Relaxed surfaces of NbTaB (Cmcm)

Miller indices refer to the conventional cell with roughly a = 3.3 Å, b = 15.6 Å, c = 3.2 Å. A slab's termination, or an adsorbate's site, needn't be the most stable one. Unless it was free, the lattice is the bulk crystal's, which may come from another functional.

A (010) slab (4 B, 4 Nb and 4 Ta atoms), relaxed in r2SCAN+rVV10:
12
Lattice="3.1721 0 0 0 3.2891 0 0 0 28.8042" pbc="T T F"
Nb 0.793 0 7.523
Ta 2.379 1.645 9.262
B 0.793 0 10.013
B 2.379 0 11.039
Ta 0.793 1.645 11.82
Nb 2.379 0 13.597
Nb 0.793 1.645 15.207
Ta 2.379 0 16.984
B 0.793 1.645 17.766
B 2.379 1.645 18.791
Ta 0.793 0 19.542
Nb 2.379 1.645 21.282

A (111) slab (10 B, 10 Nb and 10 Ta atoms), relaxed in r2SCAN+rVV10:
30
Lattice="4.5695 0 0 -1.1837 7.8397 0 0 0 24.9173" pbc="T T F"
B 4.042 0.44 7.588
Ta 1.73 1.163 7.709
Nb 4.055 2.919 7.739
Nb 1.789 4.54 7.95
B 1.759 7.094 8.334
Ta -0.528 6.35 8.411
B 1.823 0.105 9.77
Ta 4.107 0.886 9.887
Nb 1.829 2.639 10.047
Nb -0.451 4.242 10.255
Ta 1.832 5.991 10.551
B -0.458 6.776 10.701
B 2.994 7.59 11.989
Ta 1.891 0.542 12.114
Nb 4.188 2.308 12.363
Nb 1.896 3.87 12.555
Ta -0.376 5.635 12.803
B 1.906 6.427 12.928
B 0.789 7.241 14.217
Ta 4.252 0.186 14.366
Nb 1.965 1.935 14.663
Nb -0.315 3.538 14.87
Ta 1.977 5.291 15.03
B -0.308 6.072 15.148
Ta 0.859 7.667 16.507
B 3.141 6.923 16.583
Nb 4.295 1.637 16.967
Nb 2.029 3.259 17.178
Ta -0.215 5.014 17.208
B 2.042 5.737 17.329

A (001) slab (10 B, 10 Nb and 10 Ta atoms), relaxed in r2SCAN+rVV10:
30
Lattice="3.2891 0 0 1.6445 7.7561 0 0 0 29.1745" pbc="T T F"
Nb 3.289 3.043 7.463
B 3.289 0.425 7.631
Ta 3.289 6.581 7.569
Nb 1.645 4.68 8.901
Ta 1.645 1.316 9.018
B 1.645 7.24 9.134
Nb 3.289 3.097 10.571
Ta 3.289 6.44 10.622
B 3.289 0.498 10.664
Ta 1.645 1.285 12.204
Nb 1.645 4.673 12.19
B 1.645 7.243 12.229
B 3.289 0.504 13.796
Nb 3.289 3.078 13.778
Ta 3.289 6.453 13.798
Ta 1.645 1.303 15.376
Nb 1.645 4.678 15.396
B 1.645 7.252 15.378
B 3.289 0.513 16.945
Nb 3.289 3.084 16.985
Ta 3.289 6.471 16.97
B 1.645 7.258 18.511
Ta 1.645 1.316 18.552
Nb 1.645 4.659 18.604
B 3.289 0.516 20.041
Ta 3.289 6.44 20.157
Nb 3.289 3.076 20.274
B 1.645 7.331 21.543
Ta 1.645 1.175 21.606
Nb 1.645 4.714 21.712

A (101) slab (18 B, 18 Nb and 18 Ta atoms), relaxed in r2SCAN+rVV10:
54
Lattice="4.5695 0 0 0 15.5123 0 0 0 24.033" pbc="T T F"
Nb 1.699 10.786 7.388
Nb 3.983 12.483 7.388
B 1.713 8.303 7.583
Ta 4.024 9.023 7.595
Ta 1.739 14.246 7.595
B 3.998 14.965 7.583
B 0.532 0.523 8.504
Nb 0.518 3.086 8.494
Nb 2.802 4.67 8.494
B 2.817 7.233 8.504
Ta 2.824 1.258 8.672
Ta 0.539 6.498 8.672
Nb 3.931 10.823 9.696
Nb 1.646 12.445 9.696
B 3.931 8.268 9.78
Ta 1.645 9.063 9.787
Ta 3.929 14.206 9.787
B 1.646 15 9.78
Nb 2.739 3.07 10.832
Nb 0.454 4.686 10.832
B 2.748 0.504 10.887
Ta 0.462 1.303 10.868
Ta 2.747 6.453 10.868
B 0.464 7.253 10.887
B 1.569 8.251 12.016
Ta 3.854 9.062 12.016
Nb 1.569 10.849 12.016
Nb 3.854 12.42 12.016
Ta 1.569 14.207 12.016
B 3.854 15.018 12.016
B 0.389 0.504 13.146
B 2.674 7.253 13.146
Ta 2.675 1.303 13.165
Nb 0.399 3.07 13.201
Nb 2.684 4.686 13.201
Ta 0.391 6.453 13.165
Ta 1.493 9.063 14.246
Ta 3.778 14.206 14.246
B 3.777 8.268 14.253
Nb 3.776 10.823 14.337
Nb 1.491 12.445 14.337
B 1.492 15 14.253
Ta 0.314 1.258 15.361
Ta 2.599 6.498 15.361
B 2.605 0.523 15.529
Nb 2.62 3.086 15.539
Nb 0.335 4.67 15.539
B 0.321 7.233 15.529
B 1.425 8.303 16.45
Ta 3.684 9.023 16.438
Ta 1.399 14.246 16.438
B 3.71 14.965 16.45
Nb 1.439 10.786 16.645
Nb 3.724 12.483 16.645

A (021) slab (10 B, 10 Nb and 10 Ta atoms), relaxed in r2SCAN+rVV10:
30
Lattice="3.2891 0 0 1.6445 8.3797 0 0 0 29.0901" pbc="T T F"
Ta 3.289 5.829 7.673
Nb 1.645 3.632 8.124
B 1.645 7.28 8.312
Nb 3.289 1.479 8.948
B 1.645 5.825 9.346
Ta 3.289 7.571 9.929
Ta 3.289 4.514 10.406
Nb 1.645 2.279 11.097
B 1.645 6.176 11.125
Nb 3.289 0.214 12.025
B 1.645 4.626 12.184
Ta 3.289 6.297 12.853
Ta 3.289 3.288 13.306
B 1.645 4.953 14.019
Nb 1.645 1.038 14.091
Nb 1.645 7.316 14.999
B 1.645 3.401 15.071
Ta 3.289 5.066 15.784
Ta 3.289 2.057 16.238
B 1.645 3.728 16.906
Nb 3.289 8.139 17.065
B 1.645 2.178 17.965
Nb 1.645 6.075 17.993
Ta 3.289 3.84 18.684
Ta 3.289 0.783 19.161
B 1.645 2.528 19.744
Nb 3.289 6.875 20.143
B 1.645 1.074 20.778
Nb 1.645 4.722 20.966
Ta 3.289 2.525 21.417

A (131) slab (10 B, 10 Nb and 10 Ta atoms), relaxed in r2SCAN+rVV10:
30
Lattice="4.5695 0 0 1.0184 8.4786 0 0 0 24.6938" pbc="T T F"
Nb 1.949 2.421 7.549
B 3.008 5.996 8.019
Ta 4.209 3.978 8.3
Ta 5.289 6.636 8.306
B 1.929 4.632 8.43
Nb 3.028 8.291 8.791
Nb 4.299 1.349 9.326
B 0.799 5.082 10.051
Ta 1.991 2.975 10.237
Ta 3.081 5.786 10.362
B 4.28 3.683 10.595
Nb 5.375 7.421 10.966
Nb 2.071 0.384 11.563
B 3.164 4.1 12.061
Ta 4.353 1.987 12.282
Ta 0.878 4.825 12.412
B 2.066 2.712 12.633
Nb 3.159 6.428 13.131
Nb 5.444 7.87 13.728
B 0.951 3.129 14.099
Ta 2.15 1.026 14.332
Ta 3.24 3.837 14.457
B 4.432 1.73 14.643
Nb 0.932 5.463 15.368
Nb 3.222 7 15.902
B 3.302 2.18 16.264
Ta 4.511 0.176 16.388
Ta 1.022 2.834 16.393
B 2.222 0.816 16.675
Nb 3.281 4.391 17.145

A (041) slab (10 B, 10 Nb and 10 Ta atoms), relaxed in r2SCAN+rVV10:
30
Lattice="3.2891 0 0 1.6445 10.0203 0 0 0 26.5917" pbc="T T F"
B 1.645 0.136 7.77
Nb 3.289 6.249 8.22
Ta 1.645 8.592 8.272
Nb 1.645 4.134 8.438
Ta 3.289 1.485 8.672
B 3.289 9.915 9.491
B 3.289 8.121 9.965
Ta 1.645 6.521 10.631
Nb 3.289 4.188 10.661
Nb 1.645 1.91 10.925
Ta 1.645 9.507 11.111
B 3.289 7.876 11.821
B 3.289 6.098 12.359
Nb 3.289 2.103 13.146
Ta 1.645 4.492 13.054
Nb 3.289 9.861 13.446
Ta 1.645 7.472 13.538
B 3.289 5.865 14.233
B 3.289 4.088 14.771
Ta 1.645 2.457 15.48
Nb 3.289 0.033 15.667
Nb 3.289 7.776 15.931
Ta 1.645 5.443 15.961
B 3.289 3.842 16.627
B 3.289 2.049 17.1
Ta 1.645 0.458 17.919
Nb 1.645 7.829 18.154
Ta 1.645 3.372 18.319
Nb 3.289 5.715 18.372
B 3.289 1.807 18.822

A (150) slab (10 B, 10 Nb and 10 Ta atoms), relaxed in r2SCAN+rVV10:
30
Lattice="3.1721 0 0 0 11.3035 0 0 0 24.6658" pbc="T T F"
B 2.379 1.01 7.635
Nb 2.379 5.148 7.82
Nb 0.793 7.315 7.771
Ta 2.379 9.837 7.851
B 0.793 0.33 8.004
Ta 0.793 2.73 8.09
B 2.379 3.416 9.731
Ta 2.379 0.986 9.979
Nb 0.793 9.841 10.033
Nb 2.379 7.508 10.068
Ta 0.793 5.135 10.257
B 0.793 2.709 10.463
B 2.379 5.795 11.963
Ta 2.379 3.379 12.161
Nb 0.793 0.953 12.349
Nb 2.379 9.936 12.317
Ta 0.793 7.51 12.504
B 0.793 5.094 12.703
B 2.379 8.18 14.202
Ta 2.379 5.754 14.408
Nb 2.379 1.048 14.633
Nb 0.793 3.381 14.597
Ta 0.793 9.903 14.687
B 0.793 7.473 14.934
Ta 2.379 8.16 16.576
B 2.379 10.559 16.662
Ta 0.793 1.053 16.814
Nb 0.793 5.741 16.845
Nb 2.379 3.574 16.895
B 0.793 9.879 17.031

A (170) slab (12 B, 12 Nb and 12 Ta atoms), relaxed in r2SCAN+rVV10:
36
Lattice="3.1721 0 0 0 13.8808 0 0 0 25.5122" pbc="T T F"
Nb 2.379 7.031 7.692
B 2.379 2.861 7.943
Ta 0.793 4.627 8.129
B 0.793 2.241 8.427
Ta 2.379 0.432 8.479
Nb 0.793 11.865 8.773
Nb 2.379 9.594 9.204
B 2.379 5.523 9.66
Ta 0.793 7.277 9.936
Ta 2.379 3.162 10.259
B 0.793 4.934 10.486
Nb 0.793 0.754 10.653
Nb 2.379 12.329 11.03
B 2.379 8.233 11.481
Ta 0.793 10.01 11.648
Ta 2.379 5.88 12.07
B 0.793 7.663 12.33
Nb 0.793 3.513 12.602
Nb 2.379 1.216 12.91
B 2.379 10.946 13.182
Ta 0.793 12.73 13.443
Ta 2.379 8.599 13.865
B 0.793 10.376 14.031
Nb 0.793 6.281 14.482
Nb 2.379 3.974 14.859
B 2.379 13.675 15.026
Ta 0.793 1.566 15.253
Ta 2.379 11.332 15.576
B 0.793 13.086 15.852
Nb 0.793 9.015 16.308
Nb 2.379 6.744 16.74
Ta 0.793 4.296 17.033
B 2.379 2.487 17.085
Ta 2.379 0.102 17.384
B 0.793 1.867 17.569
Nb 0.793 11.578 17.82

A (151) slab (12 B, 12 Nb and 12 Ta atoms), relaxed in r2SCAN+rVV10:
36
Lattice="4.5695 0 0 -1.349 9.6302 0 0 0 25.0478" pbc="T T F"
Nb 4.062 2.319 7.632
Ta 1.62 6.279 7.793
B 0.449 8.294 7.954
B -0.641 6.935 8.175
Ta 2.737 8.919 8.342
Nb 1.769 3.574 8.419
Nb 1.829 0.832 9.075
Ta -0.535 4.917 9.448
B 2.836 7.025 9.702
B 1.74 5.546 9.968
Nb 4.112 2.113 10.207
Ta 0.555 7.647 10.193
Nb 2.834 9.095 11.128
Ta 1.823 3.54 11.267
B 0.627 5.645 11.487
B -0.459 4.161 11.766
Nb 1.899 0.733 12.017
Ta 2.917 6.269 11.964
Nb 0.634 7.701 13.031
Ta 4.185 2.164 13.084
B 2.992 4.273 13.282
B 1.905 2.789 13.561
Ta 0.71 4.893 13.781
Nb 2.919 8.969 13.92
Nb 2.991 6.321 14.84
Ta 1.978 0.786 14.854
B 0.793 2.888 15.08
B 4.267 1.409 15.346
Ta 3.067 3.516 15.599
Nb 0.704 7.601 15.973
Nb 0.764 4.859 16.629
Ta 3.017 9.144 16.706
B 3.174 1.498 16.873
B 2.083 0.139 17.093
Ta 0.913 2.154 17.255
Nb 3.04 6.114 17.416
